Relaxed crystal structures

ZrIrBi (F-43m), relaxed in r2SCAN+D4:
{"group": "F-43m", "cell": {"a": 6.427}, "sites": [["Zr", "4a", 0, 0, 0], ["Ir", "4c", 0.25, 0.25, 0.25], ["Bi", "4b", 0.5, 0.5, 0.5]]}

ZrRhBi (F-43m), relaxed in r2SCAN+D4:
{"group": "F-43m", "cell": {"a": 6.39}, "sites": [["Zr", "4a", 0, 0, 0], ["Rh", "4c", 0.25, 0.25, 0.25], ["Bi", "4b", 0.5, 0.5, 0.5]]}

TiIrBi (F-43m), relaxed in r2SCAN+D4:
{"group": "F-43m", "cell": {"a": 6.25}, "sites": [["Ti", "4a", 0, 0, 0], ["Ir", "4c", 0.25, 0.25, 0.25], ["Bi", "4b", 0.5, 0.5, 0.5]]}

Zr3Ir3Bi2Sb (Imm2), relaxed in r2SCAN+D4:
{"group": "Imm2", "cell": {"a": 4.514, "b": 13.564, "c": 6.391}, "sites": [["Zr", "2a", 0, 0, 0.5], ["Zr", "4d", 0, 0.335, 0.4992], ["Ir", "4d", 0, 0.1626, 0.2445], ["Ir", "2b", 0, 0.5, 0.2585], ["Sb", "2a", 0, 0, -0.0013], ["Bi", "4d", 0, 0.3329, 0]]}

Zr5Ir5Bi3Sb2 (Imm2), relaxed in r2SCAN+D4:
{"group": "Imm2", "cell": {"a": 4.509, "b": 22.568, "c": 6.383}, "sites": [["Zr", "2a", 0, 0, 0.5], ["Zr", "4d", 0, 0.1988, 0.4993], ["Zr", "4d", 0, 0.4002, 0.5001], ["Ir", "4d", 0, 0.1001, 0.2577], ["Ir", "4d", 0, 0.3027, 0.2448], ["Ir", "2b", 0, 0.5, 0.2426], ["Bi", "2a", 0, 0, 0.0002], ["Bi", "4d", 0, 0.2003, 0.0002], ["Sb", "4d", 0, 0.4007, -0.0009]]}

HfRhBi (F-43m), relaxed in r2SCAN+D4:
{"group": "F-43m", "cell": {"a": 6.363}, "sites": [["Hf", "4a", 0, 0, 0], ["Rh", "4c", 0.25, 0.25, 0.25], ["Bi", "4b", 0.5, 0.5, 0.5]]}

LuPtBi (F-43m), relaxed in r2SCAN+D4:
{"group": "F-43m", "cell": {"a": 6.602}, "sites": [["Lu", "4a", 0, 0, 0], ["Pt", "4c", 0.25, 0.25, 0.25], ["Bi", "4b", 0.5, 0.5, 0.5]]}
